Relaxed structures: In0.5625Ga0.4375P/Ge on GaAs(110)

Each layer is strained to the substrate's lattice, and an alloy is one quasirandom cell.

A superlattice of the two layers (Ga14Ge64In18P32), relaxed in r2SCAN:
128
Lattice="7.9917 0 0 0 11.302 0 0 0 32.1256" pbc="T T T"
P 2.093 4.151 0.953
Ga 4.016 5.534 1.026
In 7.965 5.559 0.971
P 2.004 9.744 0.958
P 5.986 9.708 0.962
In 4.013 11.266 0.977
In 7.972 11.26 0.976
P 5.893 4.072 1.076
In 2.071 8.31 3.04
P 7.889 1.383 3.06
In 2.053 2.708 3.065
Ga 5.937 2.693 3.067
P 4.001 6.69 3.108
P 0.009 6.905 3.091
In 5.936 8.307 3.083
P 4.101 1.228 3.168
P 2.111 9.873 5.033
P 5.902 4.005 5.066
Ga 4.039 5.447 5.134
In 7.96 5.46 5.124
Ga 4.036 11.221 5.131
In 7.958 11.225 5.117
P 2.099 4.118 5.175
P 5.886 9.752 5.182
P 4 1.354 7.015
In 2.058 8.322 7.033
P 0.006 1.495 7.096
Ga 2.053 2.727 7.064
Ga 5.949 2.712 7.062
P 4.108 6.813 7.094
P 7.89 7.011 7.089
Ga 5.942 8.313 7.064
P 2.108 4.098 8.984
P 5.977 9.658 8.989
P 5.892 3.988 9.085
Ga 4.038 5.447 9.064
In 7.961 5.469 9.089
P 2.002 9.77 9.082
In 4.027 11.223 9.099
In 7.95 11.226 9.08
P 7.885 1.398 11.132
In 2.05 2.726 11.122
Ga 5.941 2.713 11.112
P 4.006 6.685 11.109
In 2.069 8.309 11.117
In 5.942 8.309 11.124
P 4.107 1.255 11.247
P 0.01 6.887 11.17
P 5.905 3.998 13.107
Ga 4.038 5.443 13.148
P 2.109 9.881 13.09
P 2.098 4.104 13.244
In 7.962 5.459 13.227
P 5.896 9.754 13.216
Ga 4.039 11.218 13.205
In 7.961 11.225 13.181
P 4 1.355 15.127
Ga 5.958 2.753 15.129
P 4.091 6.913 15.055
In 2.04 8.424 15.147
P 0.003 1.467 15.202
Ga 2.041 2.756 15.173
P 7.892 7.042 15.195
Ga 5.944 8.404 15.157
Ge 4.011 0.107 17.13
Ge 7.966 0.109 17.127
Ge 2.002 4.308 17.063
Ge 5.983 4.274 17.062
Ge 4.011 5.712 17.089
Ge 7.969 5.712 17.124
Ge 5.978 9.953 17.062
Ge 2 10.037 17.159
Ge 3.999 1.572 19.096
Ge 7.98 1.555 19.108
Ge 1.989 2.975 19.111
Ge 5.994 2.976 19.128
Ge 3.994 7.21 19.059
Ge 7.987 7.195 19.089
Ge 1.989 8.624 19.137
Ge 5.995 8.623 19.109
Ge 3.989 0.134 21.083
Ge 7.99 0.133 21.101
Ge 1.993 4.377 21.113
Ge 5.99 4.389 21.121
Ge 3.988 5.796 21.076
Ge 7.991 5.795 21.095
Ge 1.994 10.017 21.141
Ge 5.989 10.023 21.115
Ge 3.993 1.552 23.081
Ge 7.987 1.556 23.093
Ge 1.997 2.967 23.112
Ge 5.988 2.969 23.119
Ge 3.991 7.197 23.095
Ge 7.988 7.205 23.092
Ge 1.996 8.613 23.138
Ge 5.987 8.614 23.115
Ge 3.994 0.143 25.079
Ge 7.987 0.141 25.087
Ge 1.994 4.376 25.116
Ge 5.991 4.372 25.132
Ge 3.994 5.79 25.107
Ge 7.987 5.788 25.083
Ge 1.996 10.034 25.126
Ge 5.989 10.03 25.112
Ge 7.99 1.538 27.089
Ge 3.994 1.551 27.074
Ge 1.993 2.958 27.116
Ge 5.994 2.958 27.142
Ge 3.994 7.212 27.107
Ge 7.989 7.209 27.066
Ge 1.994 8.622 27.126
Ge 5.993 8.623 27.119
Ge 0.001 0.143 29.095
Ge 3.993 0.143 29.064
Ge 1.997 4.399 29.1
Ge 5.992 4.401 29.137
Ge -0.001 5.802 29.05
Ge 3.993 5.802 29.109
Ge 2.005 10.023 29.14
Ge 5.985 10.032 29.131
Ge 3.996 1.533 31.053
Ge 0.001 1.557 31.078
Ge 2.015 2.94 31.067
Ge 5.978 2.937 31.118
Ge 7.986 7.154 31.059
Ge 2.019 8.518 31.094
Ge 5.974 8.52 31.077
Ge 4.005 7.072 31.2
